Relaxed structures from a DFT study of these cases:
- Ir (Fm-3m)
- pseudomorphic Ir on Nb(100)

They can include metastable forms and reference structures, such as a clean host or a free molecule. Learned potentials proposed many of the starting structures, and made any amorphous part.

Whole layers (IrNb10), relaxed in r2SCAN+rVV10 with the first 2 atoms held:
11
Lattice="3.2937 0 0 0 3.2937 0 0 0 36.8" pbc="T T F"
Nb 0 0 2
Nb 1.647 1.647 3.647
Nb 0.002 0.002 5.242
Nb 1.654 1.654 6.951
Nb 0.014 0.014 8.579
Nb 1.664 1.664 10.213
Nb 0.018 0.018 11.885
Nb 1.663 1.663 13.534
Nb 0.014 0.014 15.099
Nb 1.661 1.661 16.871
Ir 0.014 0.014 18.056

Whole layers (IrNb10), relaxed in PBEsol with the first 2 atoms held:
11
Lattice="3.2714 0 0 0 3.2714 0 0 0 36.5509" pbc="T T F"
Nb 0 0 1.986
Nb 1.636 1.636 3.622
Nb 0 0 5.206
Nb 1.635 1.635 6.903
Nb 3.269 3.269 8.52
Nb 1.632 1.632 10.145
Nb 3.266 3.266 11.805
Nb 1.629 1.629 13.444
Nb 3.264 3.264 15.007
Nb 1.628 1.628 16.764
Ir 3.264 3.264 17.954

Whole layers (IrNb10), relaxed in rev-vdW-DF2 with the first 2 atoms held:
11
Lattice="3.2925 0 0 0 3.2925 0 0 0 36.7867" pbc="T T F"
Nb 0 0 1.999
Nb 1.646 1.646 3.646
Nb 0.001 0.001 5.242
Nb 1.651 1.651 6.947
Nb 0.01 0.01 8.575
Nb 1.661 1.661 10.212
Nb 0.018 0.018 11.879
Nb 1.667 1.667 13.53
Nb 0.021 0.021 15.101
Nb 1.667 1.667 16.87
Ir 0.021 0.021 18.069

Whole layers (IrNb10), relaxed in RPBE with the first 2 atoms held:
11
Lattice="3.3291 0 0 0 3.3291 0 0 0 37.1956" pbc="T T F"
Nb 0 0 2.022
Nb 1.665 1.665 3.686
Nb 0.001 0.001 5.298
Nb 1.667 1.667 7.022
Nb 0.004 0.004 8.667
Nb 1.67 1.67 10.32
Nb 0.006 0.006 12.007
Nb 1.671 1.671 13.676
Nb 0.007 0.007 15.256
Nb 1.671 1.671 17.045
Ir 0.007 0.007 18.244

Whole layers (Ir2Nb10), relaxed in PBEsol with the first 2 atoms held:
12
Lattice="3.2714 0 0 0 3.2714 0 0 0 36.5509" pbc="T T F"
Nb 0 0 1.986
Nb 1.636 1.636 3.622
Nb 0 0 5.207
Nb 1.635 1.635 6.904
Nb 3.27 3.27 8.519
Nb 1.634 1.634 10.146
Nb 3.27 3.27 11.806
Nb 1.634 1.634 13.435
Nb 3.27 3.27 15.032
Nb 1.634 1.634 16.721
Ir 3.27 3.27 18.175
Ir 1.634 1.634 19.283

Whole layers (Ir2Nb10), relaxed in rev-vdW-DF2 with the first 2 atoms held:
12
Lattice="3.2925 0 0 0 3.2925 0 0 0 36.7867" pbc="T T F"
Nb 0 0 1.999
Nb 1.646 1.646 3.646
Nb 0 0 5.244
Nb 1.646 1.646 6.949
Nb 3.292 3.292 8.575
Nb 1.645 1.645 10.213
Nb 3.291 3.291 11.883
Nb 1.644 1.644 13.521
Nb 3.291 3.291 15.129
Nb 1.644 1.644 16.826
Ir 3.291 3.291 18.28
Ir 1.645 1.645 19.411

Whole layers (Ir2Nb10), relaxed in RPBE with the first 2 atoms held:
12
Lattice="3.3291 0 0 0 3.3291 0 0 0 37.1956" pbc="T T F"
Nb 0 0 2.022
Nb 1.665 1.665 3.686
Nb 0 0 5.298
Nb 1.665 1.665 7.023
Nb 0 0 8.666
Nb 1.665 1.665 10.318
Nb 0 0 12.008
Nb 1.665 1.665 13.664
Nb 0 0 15.281
Nb 1.665 1.665 17.002
Ir 0 0 18.474
Ir 1.665 1.665 19.587

Whole layers (Ir2Nb10, net moment 0.2 μB), relaxed in r2SCAN+rVV10 with the first 2 atoms held:
12
Lattice="3.2937 0 0 0 3.2937 0 0 0 36.8" pbc="T T F"
Nb 0 0 2
Nb 1.647 1.647 3.647
Nb 0.002 0 5.242
Nb 1.653 1.649 6.951
Nb 0.012 0.003 8.579
Nb 1.662 1.652 10.212
Nb 0.015 0.008 11.886
Nb 1.661 1.658 13.523
Nb 0.012 0.012 15.123
Nb 1.658 1.66 16.827
Ir 0.011 0.014 18.287
Ir 1.658 1.661 19.375

Whole layers (Ir2Nb10, net moment 1.2 μB), relaxed in r2SCAN+rVV10 with the first 2 atoms held:
12
Lattice="3.2937 0 0 0 3.2937 0 0 0 36.8" pbc="T T F"
Nb 0 0 2
Nb 1.647 1.647 3.647
Nb 0.001 0 5.244
Nb 1.651 1.647 6.95
Nb 0.006 0 8.581
Nb 1.655 1.647 10.212
Nb 0.009 0 11.888
Nb 1.658 1.647 13.541
Nb 0.011 0 15.138
Nb 1.659 1.647 16.853
Ir 0.012 1.647 18.666
Ir 1.659 1.647 20.513

Whole layers (Ir3Nb10), relaxed in PBEsol with the first 2 atoms held:
13
Lattice="3.2714 0 0 0 3.2714 0 0 0 36.5509" pbc="T T F"
Nb 0 0 1.986
Nb 1.636 1.636 3.622
Nb 0 0 5.206
Nb 1.636 1.636 6.904
Nb 0 0 8.521
Nb 1.635 1.635 10.149
Nb 0 0 11.806
Nb 1.635 1.635 13.438
Nb 3.271 3.271 15.043
Nb 1.635 1.635 16.746
Ir 0 0 18.122
Ir 1.635 1.635 19.585
Ir 0 0 20.718

Whole layers (Ir3Nb10), relaxed in rev-vdW-DF2 with the first 2 atoms held:
13
Lattice="3.2925 0 0 0 3.2925 0 0 0 36.7867" pbc="T T F"
Nb 0 0 1.999
Nb 1.646 1.646 3.646
Nb 0 0 5.243
Nb 1.646 1.646 6.949
Nb 3.292 3.292 8.577
Nb 1.645 1.645 10.216
Nb 3.291 3.291 11.883
Nb 1.644 1.644 13.525
Nb 3.29 3.29 15.138
Nb 1.644 1.644 16.856
Ir 3.291 3.291 18.225
Ir 1.644 1.644 19.723
Ir 3.291 3.291 20.856

Whole layers (Ir3Nb10), relaxed in RPBE with the first 2 atoms held:
13
Lattice="3.3291 0 0 0 3.3291 0 0 0 37.1956" pbc="T T F"
Nb 0 0 2.022
Nb 1.665 1.665 3.686
Nb 0.001 0.001 5.298
Nb 1.667 1.667 7.023
Nb 0.004 0.004 8.668
Nb 1.67 1.67 10.323
Nb 0.006 0.006 12.01
Nb 1.672 1.672 13.666
Nb 0.009 0.009 15.292
Nb 1.673 1.673 17.036
Ir 0.009 0.009 18.402
Ir 1.674 1.674 19.933
Ir 0.009 0.009 21.044

Whole layers (Ir3Nb10, net moment 1.1 μB), relaxed in r2SCAN+rVV10 with the first 2 atoms held:
13
Lattice="3.2937 0 0 0 3.2937 0 0 0 36.8" pbc="T T F"
Nb 0 0 2
Nb 1.647 1.647 3.647
Nb 0 3.293 5.243
Nb 1.646 1.645 6.952
Nb 3.293 3.291 8.58
Nb 1.646 1.643 10.217
Nb 3.292 3.289 11.889
Nb 1.645 1.642 13.526
Nb 3.292 3.288 15.131
Nb 1.645 1.641 16.873
Ir 3.292 3.288 18.195
Ir 1.645 1.641 19.818
Ir 3.292 3.288 20.817

Whole layers (Ir3Nb10, net moment 3 μB), relaxed in r2SCAN+rVV10 with the first 2 atoms held:
13
Lattice="3.2937 0 0 0 3.2937 0 0 0 36.8" pbc="T T F"
Nb 0 0 2
Nb 1.647 1.647 3.647
Nb 3.293 0 5.242
Nb 1.646 1.647 6.948
Nb 3.292 0 8.583
Nb 1.644 1.647 10.21
Nb 3.289 0 11.88
Nb 1.64 1.647 13.545
Nb 3.283 0 15.133
Nb 1.634 1.647 16.837
Ir 3.28 1.647 18.685
Ir 1.633 1.647 20.673
Ir 3.28 1.647 22.415

Whole layers (IrNb10), relaxed in r2SCAN+rVV10 with the first 2 atoms held:
11
Lattice="3.2937 0 0 0 3.2937 0 0 0 36.8" pbc="T T F"
Nb 0 0 2
Nb 1.647 1.647 3.647
Nb 0 0 5.24
Nb 1.648 1.648 6.955
Nb 0.002 0.002 8.57
Nb 1.65 1.65 10.205
Nb 0.004 0.004 11.895
Nb 1.65 1.65 13.477
Nb 0.002 0.002 15.067
Ir 1.649 1.649 16.722
Nb 0.003 0.003 17.933

Whole layers (IrNb10), relaxed in PBEsol with the first 2 atoms held:
11
Lattice="3.2714 0 0 0 3.2714 0 0 0 36.5509" pbc="T T F"
Nb 0 0 1.986
Nb 1.636 1.636 3.622
Nb 3.271 3.271 5.204
Nb 1.634 1.634 6.907
Nb 3.268 3.268 8.511
Nb 1.631 1.631 10.138
Nb 3.265 3.265 11.816
Nb 1.629 1.629 13.389
Nb 3.264 3.264 14.982
Ir 1.628 1.628 16.611
Nb 3.265 3.265 17.855

Whole layers (IrNb10), relaxed in rev-vdW-DF2 with the first 2 atoms held:
11
Lattice="3.2925 0 0 0 3.2925 0 0 0 36.7867" pbc="T T F"
Nb 0 0 1.999
Nb 1.646 1.646 3.646
Nb 0.002 0.002 5.241
Nb 1.653 1.653 6.952
Nb 0.009 0.009 8.569
Nb 1.654 1.654 10.207
Nb 3.29 3.29 11.894
Nb 1.63 1.63 13.48
Nb 3.265 3.265 15.078
Ir 1.605 1.605 16.728
Nb 3.287 3.287 17.976

Whole layers (IrNb10), relaxed in RPBE with the first 2 atoms held:
11
Lattice="3.3291 0 0 0 3.3291 0 0 0 37.1956" pbc="T T F"
Nb 0 0 2.022
Nb 1.665 1.665 3.686
Nb 0.001 0.001 5.297
Nb 1.669 1.669 7.027
Nb 0.007 0.007 8.659
Nb 1.671 1.671 10.314
Nb 3.323 3.323 12.02
Nb 1.641 1.641 13.62
Nb 3.292 3.292 15.231
Ir 1.602 1.602 16.903
Nb 0.004 0.004 18.135
